Relaxed structures from a DFT study of CCHCHCHCHC adsorbed on Rh(111)

They can include metastable forms and reference structures, such as a clean host or a free molecule. Learned potentials proposed many of the starting structures, and made any amorphous part.

A slab (C6H4Rh64), relaxed in rev-vdW-DF2 with the first 32 atoms held:
74
Lattice="10.7803 0 0 -5.3901 9.336 0 0 0 25" pbc="T T F"
Rh 0 1.556 6
Rh 2.695 1.556 6
Rh 5.39 1.556 6
Rh 8.085 1.556 6
Rh -1.347 3.89 6
Rh 1.347 3.89 6
Rh 4.043 3.89 6
Rh 6.738 3.89 6
Rh -2.695 6.224 6
Rh 0 6.224 6
Rh 2.695 6.224 6
Rh 5.39 6.224 6
Rh -4.043 8.558 6
Rh -1.348 8.558 6
Rh 1.348 8.558 6
Rh 4.043 8.558 6
Rh 1.347 0.778 8.2
Rh 4.043 0.778 8.2
Rh 6.738 0.778 8.2
Rh 9.433 0.778 8.2
Rh 0 3.112 8.2
Rh 2.695 3.112 8.2
Rh 5.39 3.112 8.2
Rh 8.085 3.112 8.2
Rh -1.347 5.446 8.2
Rh 1.347 5.446 8.2
Rh 4.043 5.446 8.2
Rh 6.738 5.446 8.2
Rh -2.695 7.78 8.2
Rh 0 7.78 8.2
Rh 2.695 7.78 8.2
Rh 5.39 7.78 8.2
Rh 8.072 0.023 10.384
Rh 10.774 0.003 10.373
Rh 1.342 2.33 10.359
Rh 4.051 2.33 10.373
Rh 6.742 2.331 10.382
Rh 9.406 2.333 10.385
Rh -2.696 4.676 10.35
Rh -0.009 4.681 10.352
Rh 2.697 4.667 10.365
Rh 5.397 4.662 10.373
Rh -4.036 6.995 10.373
Rh -1.343 6.999 10.388
Rh 1.332 7.003 10.352
Rh 4.043 7.008 10.359
Rh -2.686 9.333 10.373
Rh -0.008 9.332 10.35
Rh 0.003 1.546 12.537
Rh 2.651 1.58 12.523
Rh 1.347 3.892 12.534
Rh 4.012 3.907 12.531
Rh 0.03 6.206 12.523
Rh 2.693 6.222 12.534
Rh 5.347 6.25 12.523
Rh -4.034 8.553 12.547
Rh 4.052 8.559 12.537
Rh 5.371 1.598 12.57
Rh -1.275 3.872 12.569
Rh 6.69 3.884 12.57
Rh 1.399 8.503 12.569
Rh -2.713 6.263 12.669
Rh -1.391 8.553 12.669
Rh 8.094 1.55 12.793
C -2.624 4.649 13.781
C 0.05 9.282 13.781
C 5.826 1.032 14.621
C 7.408 3.771 14.621
C 7.294 1.192 14.804
C 8.003 2.42 14.804
H 7.821 0.315 15.197
H 9.026 2.401 15.197
H 5.126 1.509 15.319
H 6.644 4.138 15.318

A slab (C6H4Rh64), relaxed in rev-vdW-DF2 with the first 32 atoms held:
74
Lattice="10.7803 0 0 -5.3901 9.336 0 0 0 25" pbc="T T F"
Rh 0 1.556 6
Rh 2.695 1.556 6
Rh 5.39 1.556 6
Rh 8.085 1.556 6
Rh -1.347 3.89 6
Rh 1.347 3.89 6
Rh 4.043 3.89 6
Rh 6.738 3.89 6
Rh -2.695 6.224 6
Rh 0 6.224 6
Rh 2.695 6.224 6
Rh 5.39 6.224 6
Rh -4.043 8.558 6
Rh -1.348 8.558 6
Rh 1.348 8.558 6
Rh 4.043 8.558 6
Rh 1.347 0.778 8.2
Rh 4.043 0.778 8.2
Rh 6.738 0.778 8.2
Rh 9.433 0.778 8.2
Rh 0 3.112 8.2
Rh 2.695 3.112 8.2
Rh 5.39 3.112 8.2
Rh 8.085 3.112 8.2
Rh -1.347 5.446 8.2
Rh 1.347 5.446 8.2
Rh 4.043 5.446 8.2
Rh 6.738 5.446 8.2
Rh -2.695 7.78 8.2
Rh 0 7.78 8.2
Rh 2.695 7.78 8.2
Rh 5.39 7.78 8.2
Rh -0.003 9.332 10.337
Rh 2.696 0.018 10.386
Rh 8.067 0.004 10.368
Rh 10.775 0.005 10.367
Rh -1.348 2.336 10.363
Rh 1.371 2.321 10.395
Rh 4.041 2.322 10.361
Rh 6.749 2.342 10.352
Rh 0 4.669 10.364
Rh 2.69 4.668 10.378
Rh 5.385 4.663 10.376
Rh 8.073 4.674 10.368
Rh -1.356 7.016 10.383
Rh 1.336 7.013 10.373
Rh 4.034 7.002 10.363
Rh 6.732 7.007 10.365
Rh -0.015 1.563 12.539
Rh 8.155 1.558 12.526
Rh -1.38 3.896 12.536
Rh 1.304 3.911 12.526
Rh -2.731 6.208 12.528
Rh -0.024 6.197 12.524
Rh 2.668 6.249 12.54
Rh 5.37 6.269 12.535
Rh -4.091 8.557 12.524
Rh 4.012 8.559 12.538
Rh 5.431 1.59 12.556
Rh 3.97 3.931 12.594
Rh -1.412 8.539 12.576
Rh 6.744 3.903 12.706
Rh 1.349 8.553 12.674
Rh 2.631 1.577 12.799
C 5.361 0.069 13.8
C 5.364 3.077 13.845
C 4.25 3.274 14.692
C -1.131 9.202 14.67
C 3.179 0.848 14.83
C 3.171 2.284 14.833
H 2.298 0.413 15.315
H 2.286 2.706 15.321
H -1.164 8.329 15.333
H 4.204 4.141 15.363

A slab (C6H4Rh64), relaxed in rev-vdW-DF2 with the first 32 atoms held:
74
Lattice="10.7803 0 0 -5.3901 9.336 0 0 0 25" pbc="T T F"
Rh 0 1.556 6
Rh 2.695 1.556 6
Rh 5.39 1.556 6
Rh 8.085 1.556 6
Rh -1.347 3.89 6
Rh 1.347 3.89 6
Rh 4.043 3.89 6
Rh 6.738 3.89 6
Rh -2.695 6.224 6
Rh 0 6.224 6
Rh 2.695 6.224 6
Rh 5.39 6.224 6
Rh -4.043 8.558 6
Rh -1.348 8.558 6
Rh 1.348 8.558 6
Rh 4.043 8.558 6
Rh 1.347 0.778 8.2
Rh 4.043 0.778 8.2
Rh 6.738 0.778 8.2
Rh 9.433 0.778 8.2
Rh 0 3.112 8.2
Rh 2.695 3.112 8.2
Rh 5.39 3.112 8.2
Rh 8.085 3.112 8.2
Rh -1.347 5.446 8.2
Rh 1.347 5.446 8.2
Rh 4.043 5.446 8.2
Rh 6.738 5.446 8.2
Rh -2.695 7.78 8.2
Rh 0 7.78 8.2
Rh 2.695 7.78 8.2
Rh 5.39 7.78 8.2
Rh 2.698 0.006 10.371
Rh 5.381 0.007 10.37
Rh 8.079 0.001 10.362
Rh 10.775 0.004 10.364
Rh 1.355 2.342 10.369
Rh 4.033 2.339 10.358
Rh 6.728 2.342 10.355
Rh 9.428 2.336 10.368
Rh 0.004 4.67 10.364
Rh 2.689 4.665 10.359
Rh 5.371 4.658 10.385
Rh 8.073 4.666 10.366
Rh -1.35 7.005 10.356
Rh 1.345 6.997 10.371
Rh 4.043 6.994 10.363
Rh 6.724 7.002 10.361
Rh -0.009 1.556 12.532
Rh 8.075 1.557 12.536
Rh -1.362 3.889 12.534
Rh 6.756 3.907 12.534
Rh -2.708 6.224 12.526
Rh -0.046 6.247 12.523
Rh 5.412 6.237 12.53
Rh -1.354 8.527 12.524
Rh -4.058 8.558 12.529
Rh 1.346 8.562 12.54
Rh 4.031 8.56 12.533
Rh 2.659 1.504 12.615
Rh 5.427 1.537 12.607
Rh 1.27 3.9 12.616
Rh 2.686 6.267 12.607
Rh 4.042 3.893 12.705
C 4.061 2.253 13.85
C 2.633 4.725 13.85
C 3.927 1.948 15.228
C 2.307 4.768 15.229
H 4.379 0.991 15.515
H 1.709 5.643 15.515
C 3.333 2.667 16.251
C 2.63 3.894 16.252
H 3.397 2.188 17.231
H 2.251 4.191 17.233

A slab (C6H4Rh64), relaxed in rev-vdW-DF2 with the first 32 atoms held:
74
Lattice="10.7803 0 0 -5.3901 9.336 0 0 0 25" pbc="T T F"
Rh 0 1.556 6
Rh 2.695 1.556 6
Rh 5.39 1.556 6
Rh 8.085 1.556 6
Rh -1.347 3.89 6
Rh 1.347 3.89 6
Rh 4.043 3.89 6
Rh 6.738 3.89 6
Rh -2.695 6.224 6
Rh 0 6.224 6
Rh 2.695 6.224 6
Rh 5.39 6.224 6
Rh -4.043 8.558 6
Rh -1.348 8.558 6
Rh 1.348 8.558 6
Rh 4.043 8.558 6
Rh 1.347 0.778 8.2
Rh 4.043 0.778 8.2
Rh 6.738 0.778 8.2
Rh 9.433 0.778 8.2
Rh 0 3.112 8.2
Rh 2.695 3.112 8.2
Rh 5.39 3.112 8.2
Rh 8.085 3.112 8.2
Rh -1.347 5.446 8.2
Rh 1.347 5.446 8.2
Rh 4.043 5.446 8.2
Rh 6.738 5.446 8.2
Rh -2.695 7.78 8.2
Rh 0 7.78 8.2
Rh 2.695 7.78 8.2
Rh 5.39 7.78 8.2
Rh -1.361 7.01 10.349
Rh 0.001 -0.001 10.364
Rh -1.349 2.343 10.362
Rh 1.345 2.333 10.363
Rh 4.034 2.336 10.366
Rh 6.729 2.339 10.36
Rh -2.688 4.676 10.369
Rh -0.004 4.675 10.369
Rh 2.683 4.675 10.376
Rh 5.384 4.674 10.366
Rh -4.038 7.007 10.373
Rh 1.34 7.002 10.37
Rh 4.042 7.004 10.363
Rh -2.697 9.329 10.373
Rh -0.003 9.325 10.369
Rh 2.687 9.332 10.362
Rh -0.003 1.573 12.527
Rh 2.688 1.569 12.534
Rh 5.379 1.556 12.531
Rh 8.084 1.556 12.521
Rh -1.387 3.841 12.532
Rh 4.073 3.872 12.539
Rh 6.731 3.899 12.531
Rh 5.374 6.223 12.534
Rh -4.089 8.584 12.533
Rh 1.37 8.616 12.533
Rh 4.026 8.551 12.527
Rh 1.348 3.887 12.639
Rh -2.723 6.219 12.621
Rh 2.698 6.224 12.64
Rh -1.358 8.583 12.623
Rh 0.006 6.22 12.651
C 1.318 5.462 13.908
C -1.342 6.997 13.864
C 1.424 5.39 15.313
C -1.483 7.066 15.269
H -2.39 7.585 15.606
H 2.321 4.869 15.674
C 0.571 5.873 16.294
C -0.659 6.582 16.273
H 0.919 5.663 17.309
H -1.039 6.792 17.277

A slab (C6H4Rh64), relaxed in rev-vdW-DF2 with the first 32 atoms held:
74
Lattice="10.7803 0 0 -5.3901 9.336 0 0 0 25" pbc="T T F"
Rh 0 1.556 6
Rh 2.695 1.556 6
Rh 5.39 1.556 6
Rh 8.085 1.556 6
Rh -1.347 3.89 6
Rh 1.347 3.89 6
Rh 4.043 3.89 6
Rh 6.738 3.89 6
Rh -2.695 6.224 6
Rh 0 6.224 6
Rh 2.695 6.224 6
Rh 5.39 6.224 6
Rh -4.043 8.558 6
Rh -1.348 8.558 6
Rh 1.348 8.558 6
Rh 4.043 8.558 6
Rh 1.347 0.778 8.2
Rh 4.043 0.778 8.2
Rh 6.738 0.778 8.2
Rh 9.433 0.778 8.2
Rh 0 3.112 8.2
Rh 2.695 3.112 8.2
Rh 5.39 3.112 8.2
Rh 8.085 3.112 8.2
Rh -1.347 5.446 8.2
Rh 1.347 5.446 8.2
Rh 4.043 5.446 8.2
Rh 6.738 5.446 8.2
Rh -2.695 7.78 8.2
Rh 0 7.78 8.2
Rh 2.695 7.78 8.2
Rh 5.39 7.78 8.2
Rh -1.348 2.339 10.348
Rh 1.345 2.35 10.346
Rh 2.683 0.003 10.355
Rh 5.394 0 10.358
Rh 4.046 2.342 10.361
Rh 6.749 2.332 10.385
Rh -0.007 4.661 10.375
Rh 2.696 4.675 10.364
Rh 5.39 4.68 10.369
Rh 8.084 4.66 10.375
Rh -1.358 6.999 10.369
Rh 1.345 7.011 10.361
Rh 4.035 7.016 10.375
Rh 6.72 7.008 10.371
Rh 2.705 9.327 10.386
Rh 5.376 9.334 10.374
Rh 2.695 1.562 12.53
Rh 5.364 1.558 12.53
Rh 1.372 3.917 12.528
Rh 4.034 3.859 12.527
Rh 6.689 3.916 12.538
Rh -2.707 6.223 12.546
Rh -0.023 6.214 12.537
Rh -4 8.573 12.527
Rh -1.36 8.56 12.525
Rh 1.277 8.566 12.528
Rh 8.03 1.528 12.584
Rh 0.073 1.555 12.554
Rh 2.639 6.213 12.595
Rh 5.407 6.207 12.644
Rh -1.367 3.92 12.671
Rh 4.043 8.589 12.743
C -1.295 2.297 13.778
C 3.991 6.91 13.849
H 10.519 0.094 14.749
C 8.82 1.394 14.666
C 9.409 0.052 14.771
C 3.703 7.05 15.254
H 8.038 1.724 15.36
C 3.561 8.335 15.684
H 3.551 6.172 15.887
H 3.184 8.581 16.682
